Relaxed structures: Fm-3m Au(111) on R-3 BaSnF6(11-20)

9 cells of Au(111) on 2 of BaSnF6(11-20), with [1-21] along [1-10-1]; the film is strained by −3.1% and −3.1% in the plane and +4.2% along its normal. The learned potential PET-MAD placed the film on the substrate, for up to three pairs of terminations. DFT then relaxed up to 6 Å on each side of the interface, with the rest of the substrate held and the rest of the film rigid, and the same atoms of each slab alone.

The interface (Au45Ba10F60Sn10), relaxed in r2SCAN+rVV10:
125
Lattice="4.8797 0 0 2.4373 12.6764 0 0 0 44.8" pbc="T T F"
F 0.851 2.129 7.285
F 4.509 8.467 7.285
F 3.311 3.863 7.593
F 2.089 10.201 7.593
F 1.042 4.99 8.272
F 4.701 11.329 8.272
Sn 1.802 3.184 8.636
Sn 5.461 9.522 8.636
Ba 3.676 6.325 8.858
Ba 2.455 12.664 8.858
F 2.617 1.412 9.073
F 6.276 7.75 9.073
F 5.191 2.666 9.844
F 3.969 9.004 9.844
F 2.727 4.037 10.195
F 6.385 10.375 10.195
F 5.161 5.479 10.955
F 3.94 11.817 10.955
F 4.01 0.502 11.376
F 2.789 6.84 11.376
F 1.764 1.794 12.027
F 5.422 8.132 12.027
Ba 4.259 3.169 12.392
Ba 3.038 9.507 12.392
Sn 1.22 6.334 12.472
Sn 4.878 12.672 12.472
F 1.898 4.525 12.872
F 5.556 10.863 12.872
F 4.524 5.825 13.544
F 3.303 12.163 13.544
F 3.391 0.873 13.959
F 2.17 7.211 13.959
F 0.878 2.297 14.615
F 4.536 8.635 14.615
F 3.403 3.682 15.03
F 2.182 10.02 15.03
F 1.15 4.983 15.702
F 4.809 11.321 15.702
Ba 0 0 16.117
Sn 1.829 3.169 16.117
Ba 3.659 6.338 16.117
Sn 5.488 9.507 16.117
F 2.508 1.356 16.532
F 6.167 7.694 16.532
F 5.135 2.656 17.204
F 3.914 8.994 17.204
F 2.781 4.042 17.619
F 6.439 10.38 17.619
F 5.147 5.466 18.275
F 3.926 11.804 18.275
F 4.014 0.513 18.69
F 2.793 6.851 18.69
F 1.761 1.814 19.362
F 5.42 8.152 19.362
Sn 2.439 0.005 19.764
Ba 4.275 3.172 19.806
Sn 6.097 6.343 19.764
Ba 3.053 9.511 19.803
F 1.893 4.542 20.192
F 5.55 10.88 20.194
F 4.532 5.84 20.862
F 3.314 12.178 20.864
F 3.384 0.855 21.278
F 2.165 7.192 21.277
F 0.914 2.298 21.976
F 4.569 8.634 21.977
F 3.353 3.681 22.329
F 2.136 10.017 22.324
F 1.061 4.949 23.135
F 4.717 11.284 23.123
Ba 4.869 0.022 23.408
Ba 3.647 6.354 23.407
Sn 1.849 3.156 23.507
Sn 5.51 9.495 23.5
F 2.582 1.354 23.917
F 6.245 7.695 23.92
F 5.2 2.534 24.558
F 3.981 8.874 24.554
F 2.842 4.168 24.864
F 6.512 10.505 24.855
Au 3.986 0.213 27.39
Au 1.546 1.609 27.4
Au 3.98 3.019 27.44
Au 3.982 5.851 27.405
Au 1.542 7.242 27.385
Au 3.976 8.654 27.439
Au 3.978 11.488 27.414
Au 1.527 4.437 27.457
Au 6.413 10.063 27.504
Au 0.773 0.18 29.946
Au 3.216 1.587 29.939
Au 0.78 2.992 29.936
Au 3.22 4.403 29.936
Au 5.656 5.811 29.949
Au 3.213 7.217 29.944
Au 5.657 8.624 29.943
Au 3.222 10.039 29.939
Au 5.654 11.452 29.948
Au 2.487 0.175 32.389
Au 4.927 1.583 32.389
Au 2.486 2.992 32.389
Au 4.926 4.4 32.389
Au 2.486 5.809 32.389
Au 4.926 7.217 32.389
Au 2.485 8.626 32.389
Au 4.925 10.034 32.389
Au 2.485 11.443 32.389
Au 4.115 0.169 34.871
Au 1.675 1.577 34.871
Au 4.115 2.986 34.871
Au 1.675 4.394 34.871
Au 4.114 5.803 34.871
Au 1.674 7.211 34.871
Au 4.114 8.62 34.871
Au 6.553 10.028 34.871
Au 4.113 11.437 34.871
Au 0.864 0.17 37.415
Au 3.304 1.578 37.415
Au 0.864 2.987 37.415
Au 3.303 4.395 37.415
Au 5.743 5.804 37.415
Au 3.303 7.212 37.415
Au 5.742 8.62 37.415
Au 3.302 10.029 37.415
Au 5.742 11.438 37.415

The strained slab of Fm-3m Au(111) alone (Au45), relaxed in r2SCAN+rVV10:
45
Lattice="4.8797 0 0 2.4373 12.6764 0 0 0 24" pbc="T T F"
Au 3.985 0.218 7.017
Au 1.545 1.627 7.017
Au 3.985 3.035 7.018
Au 1.545 4.444 7.018
Au 3.985 5.852 7.017
Au 1.544 7.261 7.017
Au 3.984 8.669 7.017
Au 6.423 10.078 7.017
Au 3.983 11.486 7.017
Au 0.75 0.194 9.55
Au 0.749 3.011 9.55
Au 5.627 8.645 9.55
Au 3.189 1.602 9.551
Au 3.188 4.419 9.55
Au 5.627 5.828 9.55
Au 3.187 7.236 9.55
Au 3.187 10.053 9.55
Au 5.627 11.462 9.55
Au 2.398 0.186 12.005
Au 4.838 1.595 12.005
Au 2.397 3.003 12.005
Au 4.837 4.412 12.005
Au 2.397 5.82 12.005
Au 4.836 7.229 12.005
Au 2.396 8.637 12.005
Au 4.836 10.046 12.005
Au 2.396 11.454 12.005
Au 4.026 0.18 14.487
Au 1.586 1.589 14.487
Au 4.026 2.997 14.487
Au 1.585 4.406 14.487
Au 4.025 5.814 14.487
Au 1.585 7.223 14.487
Au 4.024 8.631 14.487
Au 6.464 10.04 14.487
Au 4.024 11.448 14.487
Au 0.775 0.181 17.031
Au 3.215 1.589 17.031
Au 0.775 2.998 17.031
Au 3.214 4.406 17.031
Au 5.654 5.815 17.031
Au 3.214 7.223 17.031
Au 5.653 8.632 17.031
Au 3.213 10.04 17.031
Au 5.653 11.449 17.031
